Crystal record: Ca3Al2S6 (R3)

Ca3Al2S6 was modelled from Zn3Al2Te6 (R3; itself a constructed crystal) by replacing Zn by Ca, then replacing Te by S.

The geometry is from r2SCAN (our DFT code, 500 eV cutoff) under symmetry constraints. Single-point runs followed with the hybrid HSE06 (our DFT code). Values from PBEsol (our DFT code) follow a separate relaxation.

Computing times, on virtual CPUs of a shared AMD EPYC server
Method | k-points | One run
r2SCAN (our DFT code) | 4×4×4 | 42 s on 1 CPU
PBEsol (our DFT code) | 4×4×4 | 25 s on 1 CPU
r2SCAN+rVV10 (our DFT code) | 4×4×4 | 20 s on 1 CPU
HSE06 (our DFT code) | 2×2×2 | 25 s on 1 CPU
HSE12s (VASP) | 2×2×2 | not given
One run is the wall time to compute the 11-atom cell from scratch, at fixed geometry with those k-points, plus any analysis of its bands, orbitals and charges, which differs between methods.

An atom moved by 1.3 Å as the cell relaxed, so its bonds may not be those that it was built with. The cell's proportions changed by 25% as it relaxed. The formation energy's elemental references include the S8 molecule.

The crystal is trigonal (R3). Its primitive cell in POSCAR format:
Ca3Al2S6
1.0
0 4.0519 6.4339
-3.509 -2.0259 6.4339
3.509 -2.0259 6.4339
Al Ca S
2 3 6
Direct
0.8316 0.8316 0.8316
0.4998 0.4998 0.4998
0.3009 0.6666 0.9935
0.6666 0.9935 0.3009
0.9935 0.3009 0.6666
0.7183 0.7183 0.7183
0.3863 0.3863 0.3863
0.0553 0.0553 0.0553
0.6095 0.2128 0.8157
0.2128 0.8157 0.6095
0.8157 0.6095 0.2128

Property | r2SCAN | HSE06 | PBEsol
Band gap (eV) | 2.86 | 3.31 | 2.32
Formation energy (eV/atom) | −1.772 | n/a | −1.542
Volume per atom (Å³) | 24.95 | n/a | 24.32
Mean static permittivity | 8.1 | n/a | 8.8
Bulk modulus (GPa) | n/a | n/a | 28
Harmonic-mean electron mass (m_e) | 0.438 | n/a | 0.397

In r2SCAN the gap is direct; the valence edge is mainly S p.

At 0 K, r2SCAN finds no imaginary vibration at the zone centre.